Relaxed structures from a DFT study of Mn at the Σ9 (114)[1-10] symmetric tilt grain boundary in fcc Rh

They can include metastable forms and reference structures, such as a clean host or a free molecule. Learned potentials proposed many of the starting structures, and made any amorphous part.

A periodic cell (MnRh215, net moment 1.8 μB), relaxed in r2SCAN with the first 32 atoms held:
216
Lattice="10.7498 0 0 5.3749 11.4019 0 0 0 24.5042" pbc="T T T"
Rh 3.359 2.843 0.064
Rh 6.047 2.843 0.064
Rh 8.734 2.843 0.064
Rh 11.422 2.843 0.064
Rh 6.047 10.683 0.658
Rh 8.734 10.683 0.658
Rh 11.422 10.683 0.658
Rh 14.109 10.683 0.658
Rh 3.359 6.33 1.08
Rh 6.047 6.33 1.08
Rh 8.734 6.33 1.08
Rh 11.422 6.33 1.08
Rh 2.016 1.375 1.727
Rh 4.703 1.375 1.727
Rh 7.39 1.375 1.727
Rh 10.078 1.375 1.727
Rh 3.359 7.076 22.777
Rh 6.047 7.076 22.777
Rh 8.734 7.076 22.777
Rh 11.422 7.076 22.777
Rh 2.016 0.629 23.424
Rh 4.703 0.629 23.424
Rh 7.39 0.629 23.424
Rh 10.078 0.629 23.424
Rh 4.703 4.982 23.847
Rh 7.39 4.982 23.847
Rh 10.078 4.982 23.847
Rh 12.766 4.982 23.847
Rh 4.703 8.544 24.44
Rh 7.39 8.544 24.44
Rh 10.078 8.544 24.44
Rh 12.766 8.544 24.44
Rh 2.014 4.122 2.224
Rh 4.702 4.122 2.225
Rh 7.388 4.122 2.225
Rh 10.076 4.122 2.223
Rh 6.046 8.625 2.244
Rh 8.732 8.625 2.24
Rh 11.42 8.624 2.239
Rh 14.109 8.625 2.24
Rh 6.047 11.063 3.199
Rh 8.735 11.063 3.199
Rh 11.422 11.063 3.199
Rh 14.109 11.063 3.199
Rh 4.703 6.622 3.374
Rh 7.391 6.622 3.374
Rh 10.079 6.622 3.374
Rh 12.764 6.622 3.374
Rh 3.359 2.266 3.844
Rh 6.047 2.266 3.845
Rh 8.734 2.266 3.844
Rh 11.422 2.267 3.843
Rh 4.7 9.168 4.447
Rh 7.392 9.168 4.447
Rh 10.078 9.165 4.443
Rh 12.764 9.166 4.443
Rh 3.359 4.724 4.648
Rh 8.733 4.724 4.648
Rh 6.046 4.725 4.65
Rh 11.421 4.726 4.651
Rh 2.015 0.38 5.332
Rh 4.703 0.377 5.332
Rh 7.391 0.377 5.332
Rh 10.079 0.38 5.332
Rh 6.047 7.225 5.628
Rh 8.735 7.225 5.626
Rh 11.421 7.227 5.631
Rh 14.108 7.224 5.626
Rh 2.014 2.849 6.123
Rh 4.703 2.848 6.127
Rh 7.39 2.848 6.127
Rh 10.079 2.849 6.124
Rh 6.047 9.876 6.629
Rh 8.73 9.874 6.622
Rh 11.421 9.88 6.633
Rh 14.113 9.874 6.622
Rh 4.704 5.323 6.922
Rh 7.389 5.323 6.922
Rh 10.076 5.322 6.92
Rh 12.767 5.322 6.92
Rh 0.672 0.977 7.612
Rh 3.361 0.976 7.608
Rh 6.047 0.969 7.614
Rh 8.733 0.976 7.608
Rh 4.702 7.937 7.812
Rh 7.392 7.937 7.813
Rh 10.082 7.94 7.816
Rh 12.762 7.94 7.816
Rh 3.356 3.442 8.397
Rh 6.047 3.434 8.408
Rh 8.737 3.442 8.397
Rh 11.422 3.443 8.404
Rh 7.397 10.479 8.883
Rh 10.078 10.482 8.895
Rh 12.765 10.481 8.894
Rh 15.446 10.479 8.883
Rh 3.358 6.037 9.05
Rh 6.046 6.038 9.053
Rh 8.735 6.037 9.05
Rh 11.421 6.028 9.051
Rh 2.018 1.572 10.032
Rh 4.697 1.599 10.016
Rh 7.396 1.599 10.016
Rh 10.075 1.571 10.033
Rh 6.047 8.477 10.017
Rh 8.742 8.475 10.016
Rh 11.422 8.485 10.027
Rh 14.102 8.475 10.016
Rh 4.704 4.322 10.524
Rh 7.39 4.322 10.524
Rh 10.076 4.317 10.525
Rh 12.767 4.317 10.525
Rh 6.046 10.774 11.171
Rh 8.736 10.751 11.185
Mn 11.421 10.807 11.168
Rh 14.107 10.751 11.185
Rh 3.358 6.407 11.587
Rh 6.047 6.413 11.593
Rh 8.734 6.407 11.587
Rh 11.421 6.416 11.595
Rh 6.046 2.839 12.183
Rh 3.362 2.853 12.189
Rh 8.73 2.854 12.189
Rh 11.421 2.855 12.189
Rh 4.702 8.543 12.323
Rh 7.39 8.543 12.323
Rh 10.077 8.543 12.323
Rh 12.765 8.543 12.323
Rh 2.014 0.719 12.908
Rh 4.695 0.709 12.904
Rh 7.396 0.709 12.904
Rh 10.078 0.719 12.908
Rh 4.702 5.072 13.332
Rh 7.391 5.072 13.332
Rh 10.078 5.074 13.335
Rh 12.765 5.074 13.335
Rh 6.046 10.027 13.973
Rh 8.735 10.031 13.971
Rh 11.421 10.024 13.972
Rh 14.107 10.031 13.971
Rh 2.017 2.779 14.491
Rh 4.706 2.782 14.493
Rh 7.387 2.782 14.493
Rh 10.077 2.779 14.491
Rh 6.048 7.281 14.473
Rh 8.734 7.279 14.495
Rh 11.422 7.287 14.472
Rh 14.111 7.279 14.496
Rh 2.015 0.34 15.447
Rh 4.706 0.34 15.447
Rh 7.387 0.34 15.447
Rh 10.078 0.34 15.447
Rh 3.358 4.781 15.627
Rh 6.047 4.782 15.628
Rh 8.736 4.781 15.627
Rh 11.422 4.781 15.627
Rh 4.704 9.136 16.093
Rh 7.392 9.136 16.093
Rh 10.077 9.135 16.097
Rh 12.768 9.135 16.097
Rh 3.36 2.236 16.694
Rh 6.047 2.235 16.696
Rh 8.733 2.236 16.694
Rh 11.421 2.236 16.695
Rh 4.703 6.677 16.901
Rh 7.389 6.676 16.902
Rh 10.077 6.677 16.905
Rh 12.764 6.677 16.905
Rh 6.046 11.024 17.577
Rh 8.733 11.023 17.577
Rh 11.421 11.023 17.58
Rh 14.108 11.023 17.577
Rh 2.016 4.177 17.878
Rh 4.703 4.177 17.879
Rh 7.391 4.177 17.879
Rh 10.078 4.177 17.879
Rh 6.047 8.552 18.378
Rh 8.734 8.552 18.378
Rh 11.421 8.551 18.378
Rh 14.109 8.552 18.378
Rh 2.015 1.523 18.878
Rh 4.702 1.523 18.878
Rh 7.39 1.523 18.878
Rh 10.077 1.523 18.878
Rh 3.36 6.079 19.178
Rh 6.047 6.08 19.176
Rh 8.734 6.079 19.178
Rh 11.422 6.079 19.178
Rh 7.391 10.427 19.852
Rh 10.078 10.426 19.853
Rh 12.766 10.426 19.853
Rh 15.453 10.426 19.852
Rh 3.359 3.464 20.061
Rh 6.046 3.464 20.061
Rh 8.734 3.464 20.061
Rh 11.421 3.464 20.061
Rh 4.702 7.968 20.66
Rh 7.389 7.968 20.659
Rh 10.077 7.967 20.66
Rh 12.764 7.968 20.66
Rh 0.671 0.92 21.131
Rh 3.358 0.919 21.131
Rh 6.046 0.919 21.131
Rh 8.734 0.919 21.131
Rh 4.702 5.361 21.307
Rh 7.39 5.361 21.307
Rh 10.077 5.36 21.308
Rh 12.765 5.361 21.308
Rh 2.015 2.923 22.265
Rh 4.702 2.923 22.265
Rh 7.39 2.923 22.264
Rh 10.077 2.923 22.265
Rh 6.046 9.822 22.279
Rh 8.733 9.822 22.28
Rh 11.42 9.822 22.283
Rh 14.108 9.823 22.28

A periodic cell (MnRh215, net moment 1.1 μB), relaxed in r2SCAN with the first 32 atoms held:
216
Lattice="10.7498 0 0 5.3749 11.4019 0 0 0 24.5042" pbc="T T T"
Rh 3.359 2.843 0.064
Rh 6.047 2.843 0.064
Rh 8.734 2.843 0.064
Rh 11.422 2.843 0.064
Rh 6.047 10.683 0.658
Rh 8.734 10.683 0.658
Rh 11.422 10.683 0.658
Rh 14.109 10.683 0.658
Rh 3.359 6.33 1.08
Rh 6.047 6.33 1.08
Rh 8.734 6.33 1.08
Rh 11.422 6.33 1.08
Rh 2.016 1.375 1.727
Rh 4.703 1.375 1.727
Rh 7.39 1.375 1.727
Rh 10.078 1.375 1.727
Rh 3.359 7.076 22.777
Rh 6.047 7.076 22.777
Rh 8.734 7.076 22.777
Rh 11.422 7.076 22.777
Rh 2.016 0.629 23.424
Rh 4.703 0.629 23.424
Rh 7.39 0.629 23.424
Rh 10.078 0.629 23.424
Rh 4.703 4.982 23.847
Rh 7.39 4.982 23.847
Rh 10.078 4.982 23.847
Rh 12.766 4.982 23.847
Rh 4.703 8.544 24.44
Rh 7.39 8.544 24.44
Rh 10.078 8.544 24.44
Rh 12.766 8.544 24.44
Rh 2.014 4.121 2.227
Rh 4.702 4.123 2.226
Rh 7.389 4.122 2.227
Rh 10.077 4.122 2.226
Rh 6.046 8.624 2.24
Rh 8.733 8.625 2.239
Rh 11.421 8.625 2.24
Rh 14.107 8.625 2.24
Rh 6.047 11.062 3.197
Rh 8.735 11.062 3.198
Rh 11.422 11.063 3.199
Rh 14.109 11.062 3.198
Rh 4.701 6.624 3.378
Rh 7.392 6.624 3.378
Rh 10.079 6.621 3.372
Rh 12.764 6.622 3.372
Rh 3.359 2.267 3.843
Rh 6.047 2.268 3.844
Rh 8.734 2.267 3.843
Rh 11.422 2.269 3.844
Rh 4.703 9.168 4.444
Rh 7.39 9.168 4.444
Rh 10.077 9.165 4.446
Rh 12.765 9.165 4.446
Rh 3.358 4.724 4.649
Rh 8.734 4.724 4.649
Rh 6.046 4.726 4.654
Rh 11.421 4.727 4.658
Rh 2.015 0.379 5.326
Rh 4.704 0.378 5.33
Rh 7.39 0.378 5.33
Rh 10.079 0.379 5.326
Rh 6.047 7.225 5.626
Rh 8.731 7.222 5.621
Rh 11.422 7.226 5.632
Rh 14.112 7.222 5.621
Rh 2.018 2.85 6.128
Rh 4.705 2.853 6.125
Rh 7.389 2.853 6.126
Rh 10.075 2.85 6.128
Rh 6.047 9.879 6.629
Rh 8.735 9.881 6.628
Rh 11.421 9.874 6.63
Rh 14.108 9.881 6.628
Rh 4.7 5.325 6.928
Rh 7.392 5.325 6.928
Rh 10.079 5.327 6.929
Rh 12.764 5.326 6.929
Rh 0.672 0.981 7.603
Rh 3.355 0.987 7.592
Rh 6.047 0.974 7.608
Rh 8.74 0.987 7.592
Rh 4.7 7.94 7.809
Rh 7.394 7.939 7.809
Rh 10.08 7.944 7.818
Rh 12.764 7.944 7.818
Rh 3.36 3.44 8.409
Rh 6.047 3.431 8.412
Rh 8.733 3.44 8.409
Rh 11.422 3.433 8.407
Rh 7.393 10.484 8.878
Rh 10.079 10.479 8.879
Rh 12.763 10.479 8.879
Rh 15.45 10.484 8.878
Rh 3.355 6.049 9.058
Rh 6.046 6.041 9.055
Rh 8.738 6.049 9.058
Rh 11.421 6.044 9.06
Rh 2.017 1.58 10.025
Rh 4.705 1.575 10.029
Rh 7.391 1.575 10.028
Rh 10.078 1.58 10.025
Rh 6.047 8.477 10.012
Rh 8.73 8.488 10.015
Mn 11.422 8.466 10.026
Rh 14.115 8.487 10.015
Rh 4.704 4.326 10.528
Rh 7.39 4.326 10.528
Rh 10.079 4.325 10.53
Rh 12.765 4.324 10.53
Rh 6.046 10.774 11.169
Rh 8.738 10.774 11.17
Rh 11.421 10.768 11.156
Rh 14.105 10.774 11.169
Rh 3.355 6.419 11.594
Rh 6.046 6.42 11.596
Rh 8.738 6.419 11.594
Rh 11.421 6.41 11.587
Rh 3.36 2.853 12.189
Rh 6.046 2.852 12.188
Rh 8.732 2.853 12.189
Rh 11.421 2.855 12.19
Rh 4.697 8.554 12.318
Rh 7.395 8.554 12.318
Rh 10.082 8.555 12.302
Rh 12.759 8.556 12.301
Rh 2.015 0.716 12.907
Rh 4.704 0.715 12.914
Rh 7.388 0.715 12.914
Rh 10.077 0.716 12.907
Rh 4.702 5.073 13.332
Rh 7.391 5.073 13.332
Rh 10.075 5.074 13.342
Rh 12.768 5.074 13.342
Rh 6.046 10.024 13.975
Rh 8.733 10.028 13.976
Rh 11.421 10.021 13.964
Rh 14.109 10.027 13.976
Rh 2.016 2.776 14.491
Rh 4.703 2.777 14.492
Rh 7.39 2.777 14.492
Rh 10.077 2.776 14.491
Rh 6.047 7.28 14.474
Rh 8.732 7.277 14.485
Rh 11.422 7.282 14.462
Rh 14.112 7.277 14.485
Rh 2.016 0.337 15.447
Rh 4.704 0.337 15.449
Rh 7.389 0.337 15.449
Rh 10.077 0.337 15.447
Rh 3.36 4.778 15.627
Rh 6.047 4.78 15.626
Rh 8.734 4.778 15.627
Rh 11.422 4.78 15.626
Rh 4.703 9.133 16.094
Rh 7.391 9.133 16.094
Rh 10.08 9.133 16.093
Rh 12.764 9.133 16.093
Rh 3.359 2.235 16.695
Rh 6.047 2.235 16.696
Rh 8.734 2.235 16.695
Rh 11.421 2.233 16.695
Rh 4.702 6.676 16.902
Rh 7.389 6.676 16.902
Rh 10.077 6.676 16.904
Rh 12.764 6.676 16.904
Rh 6.046 11.023 17.578
Rh 8.733 11.021 17.578
Rh 11.421 11.022 17.578
Rh 14.108 11.021 17.578
Rh 2.015 4.175 17.878
Rh 4.703 4.176 17.878
Rh 7.391 4.177 17.878
Rh 10.078 4.175 17.878
Rh 11.421 8.55 18.378
Rh 6.047 8.55 18.377
Rh 8.734 8.55 18.377
Rh 14.108 8.55 18.377
Rh 2.015 1.522 18.878
Rh 4.702 1.522 18.878
Rh 7.39 1.522 18.878
Rh 10.077 1.522 18.879
Rh 3.359 6.078 19.177
Rh 6.047 6.078 19.177
Rh 8.734 6.078 19.177
Rh 11.422 6.078 19.177
Rh 7.391 10.425 19.853
Rh 10.078 10.425 19.853
Rh 12.766 10.425 19.854
Rh 15.453 10.425 19.853
Rh 3.359 3.463 20.061
Rh 6.046 3.463 20.061
Rh 8.734 3.463 20.061
Rh 11.421 3.464 20.06
Rh 4.702 7.967 20.659
Rh 7.389 7.967 20.659
Rh 10.077 7.967 20.66
Rh 12.764 7.967 20.66
Rh 0.671 0.919 21.131
Rh 3.358 0.919 21.131
Rh 6.046 0.919 21.131
Rh 8.734 0.919 21.131
Rh 4.702 5.36 21.307
Rh 7.39 5.36 21.307
Rh 10.077 5.36 21.307
Rh 12.765 5.36 21.307
Rh 2.015 2.923 22.265
Rh 4.702 2.923 22.265
Rh 7.39 2.923 22.265
Rh 10.077 2.923 22.265
Rh 6.045 9.821 22.282
Rh 8.733 9.821 22.28
Rh 11.42 9.822 22.283
Rh 14.108 9.821 22.28

A periodic cell (MnRh215, net moment 1.5 μB), relaxed in r2SCAN with the first 32 atoms held:
216
Lattice="10.7498 0 0 5.3749 11.4019 0 0 0 24.5042" pbc="T T T"
Rh 3.359 2.843 0.064
Rh 6.047 2.843 0.064
Rh 8.734 2.843 0.064
Rh 11.422 2.843 0.064
Rh 6.047 10.683 0.658
Rh 8.734 10.683 0.658
Rh 11.422 10.683 0.658
Rh 14.109 10.683 0.658
Rh 3.359 6.33 1.08
Rh 6.047 6.33 1.08
Rh 8.734 6.33 1.08
Rh 11.422 6.33 1.08
Rh 2.016 1.375 1.727
Rh 4.703 1.375 1.727
Rh 7.39 1.375 1.727
Rh 10.078 1.375 1.727
Rh 3.359 7.076 22.777
Rh 6.047 7.076 22.777
Rh 8.734 7.076 22.777
Rh 11.422 7.076 22.777
Rh 2.016 0.629 23.424
Rh 4.703 0.629 23.424
Rh 7.39 0.629 23.424
Rh 10.078 0.629 23.424
Rh 4.703 4.982 23.847
Rh 7.39 4.982 23.847
Rh 10.078 4.982 23.847
Rh 12.766 4.982 23.847
Rh 4.703 8.544 24.44
Rh 7.39 8.544 24.44
Rh 10.078 8.544 24.44
Rh 12.766 8.544 24.44
Rh 2.014 4.122 2.226
Rh 4.702 4.123 2.227
Rh 7.389 4.123 2.228
Rh 10.077 4.122 2.226
Rh 6.046 8.624 2.239
Rh 8.733 8.625 2.239
Rh 11.421 8.625 2.24
Rh 14.108 8.625 2.239
Rh 6.047 11.063 3.198
Rh 8.734 11.064 3.198
Rh 11.422 11.064 3.198
Rh 14.109 11.064 3.198
Rh 4.703 6.622 3.374
Rh 7.39 6.622 3.374
Rh 10.078 6.622 3.374
Rh 12.766 6.622 3.374
Rh 3.359 2.27 3.846
Rh 6.047 2.27 3.848
Rh 8.734 2.27 3.845
Rh 11.421 2.268 3.846
Rh 4.703 9.166 4.442
Rh 7.39 9.167 4.442
Rh 10.077 9.167 4.443
Rh 12.765 9.167 4.443
Rh 3.358 4.728 4.658
Rh 6.046 4.728 4.657
Rh 8.734 4.728 4.658
Rh 11.421 4.726 4.651
Rh 2.015 0.383 5.327
Rh 4.703 0.383 5.328
Rh 7.391 0.383 5.327
Rh 10.078 0.383 5.327
Rh 6.047 7.228 5.627
Rh 8.733 7.228 5.627
Rh 11.422 7.225 5.626
Rh 14.11 7.228 5.627
Rh 2.015 2.853 6.132
Rh 4.702 2.856 6.131
Rh 7.391 2.856 6.131
Rh 10.079 2.853 6.131
Rh 6.047 9.882 6.624
Rh 8.733 9.882 6.623
Rh 11.421 9.883 6.623
Rh 14.11 9.882 6.623
Rh 4.703 5.329 6.933
Rh 7.39 5.329 6.933
Rh 10.073 5.322 6.922
Rh 12.77 5.322 6.922
Rh 0.672 0.983 7.601
Rh 3.36 0.981 7.603
Rh 6.047 0.983 7.6
Rh 8.734 0.981 7.603
Rh 4.703 7.941 7.81
Rh 7.392 7.941 7.81
Rh 10.081 7.94 7.808
Rh 12.762 7.94 7.808
Rh 3.356 3.444 8.413
Rh 6.047 3.441 8.415
Rh 8.738 3.444 8.413
Rh 11.422 3.446 8.431
Rh 7.39 10.485 8.875
Rh 10.077 10.491 8.873
Rh 12.766 10.491 8.873
Rh 15.453 10.485 8.875
Rh 3.356 6.05 9.066
Rh 6.046 6.046 9.062
Rh 8.737 6.05 9.066
Rh 11.421 6.054 9.052
Rh 2.015 1.586 10.025
Rh 4.704 1.586 10.025
Rh 7.391 1.586 10.024
Rh 10.08 1.586 10.025
Rh 6.048 8.486 10.01
Rh 8.739 8.484 10.013
Rh 11.422 8.473 10.002
Rh 14.106 8.485 10.013
Rh 4.7 4.331 10.536
Rh 7.394 4.331 10.537
Rh 10.076 4.35 10.548
Rh 12.768 4.351 10.548
Rh 6.047 10.78 11.168
Rh 8.734 10.792 11.159
Rh 11.422 10.774 11.168
Rh 14.109 10.792 11.159
Rh 3.376 6.432 11.609
Rh 6.046 6.431 11.605
Rh 8.717 6.432 11.609
Mn 11.421 6.429 11.613
Rh 3.356 2.849 12.19
Rh 6.046 2.85 12.185
Rh 8.736 2.849 12.189
Rh 11.421 2.852 12.184
Rh 4.697 8.575 12.31
Rh 7.396 8.575 12.31
Rh 10.082 8.559 12.304
Rh 12.76 8.559 12.304
Rh 2.016 0.71 12.914
Rh 4.705 0.71 12.916
Rh 7.388 0.71 12.916
Rh 10.077 0.71 12.913
Rh 4.703 5.061 13.333
Rh 7.39 5.061 13.333
Rh 10.074 5.067 13.319
Rh 12.768 5.066 13.319
Rh 6.046 10.02 13.984
Rh 8.735 10.021 13.984
Rh 11.421 10.012 13.979
Rh 14.107 10.021 13.984
Rh 2.012 2.767 14.491
Rh 4.703 2.77 14.492
Rh 7.391 2.77 14.492
Rh 10.081 2.767 14.491
Rh 6.047 7.275 14.468
Rh 8.731 7.275 14.468
Rh 11.422 7.267 14.452
Rh 14.114 7.275 14.468
Rh 2.017 0.331 15.453
Rh 4.705 0.334 15.452
Rh 7.389 0.334 15.452
Rh 10.076 0.331 15.453
Rh 3.36 4.774 15.626
Rh 6.047 4.776 15.626
Rh 8.734 4.774 15.626
Rh 11.422 4.781 15.607
Rh 4.702 9.13 16.096
Rh 7.393 9.129 16.096
Rh 10.079 9.127 16.095
Rh 12.765 9.127 16.095
Rh 3.359 2.231 16.696
Rh 6.047 2.233 16.696
Rh 8.735 2.231 16.696
Rh 11.422 2.232 16.695
Rh 4.701 6.673 16.9
Rh 7.391 6.673 16.9
Rh 10.077 6.67 16.898
Rh 12.764 6.67 16.898
Rh 6.046 11.019 17.582
Rh 8.734 11.018 17.582
Rh 11.421 11.017 17.581
Rh 14.108 11.018 17.582
Rh 2.014 4.174 17.874
Rh 4.702 4.174 17.876
Rh 7.392 4.174 17.876
Rh 10.08 4.174 17.874
Rh 6.047 8.547 18.377
Rh 8.735 8.547 18.378
Rh 11.421 8.546 18.378
Rh 14.108 8.547 18.378
Rh 2.015 1.519 18.879
Rh 4.702 1.519 18.879
Rh 7.39 1.519 18.879
Rh 10.077 1.519 18.879
Rh 3.359 6.075 19.175
Rh 6.047 6.076 19.175
Rh 8.735 6.075 19.175
Rh 11.422 6.075 19.175
Rh 7.391 10.422 19.855
Rh 10.079 10.423 19.855
Rh 12.766 10.423 19.855
Rh 15.453 10.422 19.855
Rh 3.359 3.462 20.06
Rh 6.046 3.463 20.058
Rh 8.734 3.462 20.06
Rh 11.421 3.461 20.059
Rh 4.702 7.965 20.66
Rh 7.389 7.965 20.659
Rh 10.077 7.965 20.66
Rh 12.764 7.965 20.66
Rh 0.671 0.918 21.131
Rh 3.359 0.917 21.132
Rh 6.046 0.918 21.13
Rh 8.734 0.917 21.132
Rh 4.702 5.36 21.306
Rh 7.39 5.36 21.307
Rh 10.078 5.359 21.306
Rh 12.765 5.359 21.306
Rh 2.015 2.922 22.264
Rh 4.702 2.922 22.264
Rh 7.39 2.922 22.264
Rh 10.077 2.922 22.265
Rh 6.046 9.821 22.281
Rh 8.733 9.821 22.282
Rh 11.421 9.822 22.28
Rh 14.108 9.821 22.282

A periodic cell (MnRh215, net moment 1.3 μB), relaxed in r2SCAN with the first 32 atoms held:
216
Lattice="10.7498 0 0 5.3749 11.4019 0 0 0 24.5042" pbc="T T T"
Rh 3.359 2.843 0.064
Rh 6.047 2.843 0.064
Rh 8.734 2.843 0.064
Rh 11.422 2.843 0.064
Rh 6.047 10.683 0.658
Rh 8.734 10.683 0.658
Rh 11.422 10.683 0.658
Rh 14.109 10.683 0.658
Rh 3.359 6.33 1.08
Rh 6.047 6.33 1.08
Rh 8.734 6.33 1.08
Rh 11.422 6.33 1.08
Rh 2.016 1.375 1.727
Rh 4.703 1.375 1.727
Rh 7.39 1.375 1.727
Rh 10.078 1.375 1.727
Rh 3.359 7.076 22.777
Rh 6.047 7.076 22.777
Rh 8.734 7.076 22.777
Rh 11.422 7.076 22.777
Rh 2.016 0.629 23.424
Rh 4.703 0.629 23.424
Rh 7.39 0.629 23.424
Rh 10.078 0.629 23.424
Rh 4.703 4.982 23.847
Rh 7.39 4.982 23.847
Rh 10.078 4.982 23.847
Rh 12.766 4.982 23.847
Rh 4.703 8.544 24.44
Rh 7.39 8.544 24.44
Rh 10.078 8.544 24.44
Rh 12.766 8.544 24.44
Rh 2.014 4.121 2.226
Rh 4.702 4.121 2.225
Rh 7.39 4.12 2.226
Rh 10.077 4.122 2.226
Rh 6.046 8.623 2.24
Rh 8.733 8.623 2.24
Rh 11.42 8.624 2.24
Rh 14.108 8.623 2.24
Rh 6.047 11.061 3.198
Rh 8.734 11.06 3.198
Rh 11.422 11.061 3.199
Rh 14.11 11.061 3.198
Rh 4.703 6.62 3.374
Rh 7.39 6.62 3.374
Rh 10.078 6.62 3.374
Rh 12.765 6.62 3.375
Rh 3.359 2.265 3.845
Rh 6.047 2.265 3.845
Rh 8.735 2.265 3.845
Rh 11.422 2.266 3.844
Rh 4.703 9.163 4.444
Rh 7.39 9.163 4.444
Rh 10.078 9.164 4.444
Rh 12.765 9.163 4.444
Rh 3.359 4.723 4.652
Rh 6.046 4.724 4.651
Rh 8.734 4.723 4.652
Rh 11.421 4.724 4.654
Rh 2.015 0.377 5.327
Rh 4.703 0.377 5.328
Rh 7.391 0.377 5.328
Rh 10.079 0.377 5.327
Rh 6.047 7.223 5.628
Rh 8.735 7.221 5.627
Rh 11.422 7.223 5.628
Rh 14.109 7.222 5.627
Rh 2.015 2.848 6.13
Rh 4.703 2.85 6.127
Rh 7.391 2.85 6.127
Rh 10.079 2.848 6.13
Rh 6.047 9.871 6.63
Rh 8.733 9.874 6.627
Rh 11.421 9.877 6.628
Rh 14.11 9.874 6.627
Rh 4.703 5.318 6.925
Rh 7.39 5.318 6.926
Rh 10.078 5.319 6.929
Rh 12.765 5.319 6.929
Rh 0.672 0.973 7.603
Rh 3.363 0.972 7.591
Rh 6.047 0.976 7.6
Rh 8.732 0.971 7.591
Rh 4.7 7.931 7.812
Rh 7.394 7.931 7.812
Rh 10.08 7.935 7.812
Rh 12.764 7.936 7.812
Rh 3.356 3.427 8.417
Rh 6.047 3.432 8.413
Rh 8.738 3.427 8.417
Rh 11.422 3.429 8.425
Rh 7.391 10.479 8.878
Rh 10.078 10.482 8.88
Rh 12.765 10.482 8.88
Rh 15.452 10.48 8.878
Rh 3.364 6.043 9.053
Rh 6.047 6.038 9.056
Rh 8.729 6.043 9.053
Rh 11.421 6.033 9.058
Rh 2.022 1.569 10.022
Rh 4.704 1.578 10.03
Rh 7.392 1.578 10.03
Rh 10.073 1.568 10.022
Rh 6.048 8.481 10.016
Rh 8.736 8.48 10.017
Rh 11.423 8.478 10.015
Rh 14.109 8.479 10.017
Rh 4.697 4.323 10.527
Rh 7.398 4.323 10.527
Rh 10.083 4.315 10.545
Rh 12.761 4.315 10.545
Rh 6.047 10.781 11.171
Rh 8.732 10.775 11.175
Rh 11.422 10.775 11.177
Rh 14.111 10.775 11.175
Rh 3.36 6.416 11.593
Rh 6.047 6.417 11.594
Rh 8.733 6.416 11.593
Rh 11.421 6.413 11.588
Mn 11.421 2.84 12.155
Rh 3.381 2.857 12.197
Rh 6.047 2.86 12.19
Rh 8.712 2.857 12.197
Rh 4.701 8.554 12.32
Rh 7.391 8.553 12.32
Rh 10.078 8.553 12.319
Rh 12.764 8.554 12.319
Rh 2.006 0.735 12.902
Rh 4.698 0.718 12.911
Rh 7.394 0.718 12.911
Rh 10.087 0.734 12.902
Rh 4.702 5.076 13.335
Rh 7.392 5.077 13.336
Rh 10.081 5.083 13.332
Rh 12.763 5.084 13.333
Rh 6.046 10.035 13.968
Rh 8.739 10.023 13.984
Rh 11.421 10.026 13.979
Rh 14.104 10.023 13.984
Rh 2.005 2.79 14.485
Rh 4.697 2.781 14.495
Rh 7.397 2.782 14.495
Rh 10.089 2.789 14.485
Rh 6.048 7.279 14.474
Rh 8.729 7.3 14.501
Rh 11.422 7.273 14.468
Rh 14.116 7.3 14.5
Rh 2.015 0.348 15.441
Rh 4.702 0.343 15.448
Rh 7.392 0.343 15.448
Rh 10.078 0.348 15.441
Rh 3.357 4.785 15.623
Rh 6.047 4.781 15.625
Rh 8.738 4.785 15.623
Rh 11.422 4.783 15.622
Rh 4.706 9.139 16.094
Rh 7.39 9.14 16.094
Rh 10.079 9.137 16.097
Rh 12.766 9.137 16.097
Rh 3.363 2.235 16.703
Rh 6.047 2.239 16.696
Rh 8.73 2.235 16.703
Rh 11.422 2.244 16.692
Rh 4.704 6.68 16.905
Rh 7.388 6.68 16.905
Rh 10.077 6.679 16.905
Rh 12.765 6.679 16.905
Rh 6.046 11.026 17.574
Rh 8.731 11.026 17.577
Rh 11.421 11.025 17.578
Rh 14.111 11.025 17.577
Rh 2.017 4.18 17.878
Rh 4.704 4.182 17.877
Rh 7.39 4.182 17.878
Rh 10.077 4.18 17.878
Rh 6.047 8.555 18.378
Rh 8.734 8.554 18.379
Rh 11.422 8.554 18.377
Rh 14.109 8.554 18.379
Rh 2.013 1.524 18.879
Rh 4.698 1.526 18.875
Rh 7.394 1.526 18.875
Rh 10.079 1.524 18.879
Rh 3.36 6.082 19.178
Rh 6.047 6.083 19.179
Rh 8.734 6.082 19.177
Rh 11.422 6.081 19.178
Rh 7.39 10.427 19.852
Rh 10.078 10.428 19.852
Rh 12.766 10.428 19.852
Rh 15.454 10.427 19.852
Rh 3.359 3.466 20.061
Rh 6.046 3.464 20.061
Rh 8.734 3.467 20.061
Rh 11.421 3.465 20.061
Rh 4.702 7.97 20.662
Rh 7.389 7.97 20.662
Rh 10.076 7.969 20.66
Rh 12.764 7.97 20.661
Rh 0.671 0.92 21.132
Rh 3.36 0.921 21.131
Rh 6.046 0.921 21.126
Rh 8.733 0.921 21.131
Rh 4.703 5.361 21.308
Rh 7.39 5.361 21.308
Rh 10.078 5.362 21.307
Rh 12.765 5.362 21.307
Rh 2.015 2.924 22.265
Rh 4.703 2.924 22.264
Rh 7.39 2.924 22.264
Rh 10.077 2.924 22.265
Rh 6.046 9.824 22.282
Rh 8.733 9.823 22.28
Rh 11.421 9.825 22.279
Rh 14.108 9.823 22.279
